Relaxed crystal structures

K2Ni(CN)2 (P42/mnm), relaxed in r2SCAN+rVV10:
{"group": "P4_2/mnm", "cell": {"a": 7.072, "c": 6.013}, "sites": [["Ni", "2a", 0, 0, 0], ["C", "4f", 0.1782, 0.1782, 0], ["N", "4f", 0.2964, 0.2964, 0], ["K", "4g", 0.3092, 0.6908, 0]]}

Cs2NiC2 (P-3m1), relaxed in r2SCAN+rVV10:
{"group": "P-3m1", "cell": {"a": 5.607, "c": 4.896}, "sites": [["Ni", "1a", 0, 0, 0], ["C", "2c", 0, 0, 0.3694], ["Cs", "2d", "1/3", "2/3", 0.2709]]}

K4NiPtC4 (P-3m1), relaxed in r2SCAN+rVV10:
{"group": "P-3m1", "cell": {"a": 5.083, "c": 10.076}, "sites": [["Ni", "1a", 0, 0, 0], ["Pt", "1b", 0, 0, 0.5], ["C", "2c", 0, 0, 0.179], ["C", "2c", 0, 0, 0.3053], ["K", "2d", "1/3", "2/3", 0.1415], ["K", "2d", "1/3", "2/3", 0.6428]]}

Ba3NiC6 (P63/m), relaxed in r2SCAN+rVV10:
{"group": "P6_3/m", "cell": {"a": 9.371, "c": 5.965}, "sites": [["Ni", "2c", "1/3", "2/3", 0.25], ["C", "6h", 0.3176, 0.4637, 0.25], ["C", "6h", 0.3075, 0.3234, 0.25], ["Ba", "6h", 0.3591, 0.0415, 0.25]]}

RaNiC2 (P4/nmm), relaxed in r2SCAN+rVV10:
{"group": "P4/nmm", "origin": 2, "cell": {"a": 6.024, "c": 4.855}, "sites": [["Ra", "2c", 0.25, 0.25, 0.3377], ["Ni", "2a", 0.75, 0.25, 0], ["C", "4f", 0.75, 0.25, 0.3687]]}

RaNiC2 (I-4m2), no spin, relaxed in r2SCAN+rVV10:
{"group": "I-4m2", "cell": {"a": 5.997, "c": 4.862}, "sites": [["Ni", "2a", 0, 0, 0], ["C", "4e", 0, 0, 0.369], ["Ra", "2c", 0, 0.5, 0.25]]}

LaNiC2 (Amm2), relaxed in optB86b-vdW:
{"group": "Amm2", "cell": {"a": 3.959, "b": 4.549, "c": 6.112}, "sites": [["La", "2a", 0, 0, 0], ["Ni", "2b", 0.5, 0, 0.6121], ["C", "4e", 0.5, 0.15, 0.3018]]}

Ba3Ni2C6 (R-3m), relaxed in r2SCAN+rVV10:
{"group": "R-3m", "cell": {"a": 8.429, "c": 10.764}, "sites": [["Ni", "6c", 0, 0, 0.3768], ["C", "18h", 0.4583, 0.5417, 0.0179], ["Ba", "9d", 0.5, 0, 0.5]]}

RaNiC2 (P4122), relaxed in r2SCAN+rVV10:
{"group": "P4_122", "cell": {"a": 4.785, "c": 15.768}, "sites": [["Ni", "4a", 0, 0.1373, 0], ["C", "8d", 0.3673, 0.1398, -0.0017], ["Ra", "4c", 0.3567, 0.3567, 0.375]]}
